Relaxed crystal structures

CdPo (F-43m), relaxed in HSE06:
{"group": "F-43m", "cell": {"a": 6.756}, "sites": [["Cd", "4a", 0, 0, 0], ["Po", "4c", 0.25, 0.25, 0.25]]}
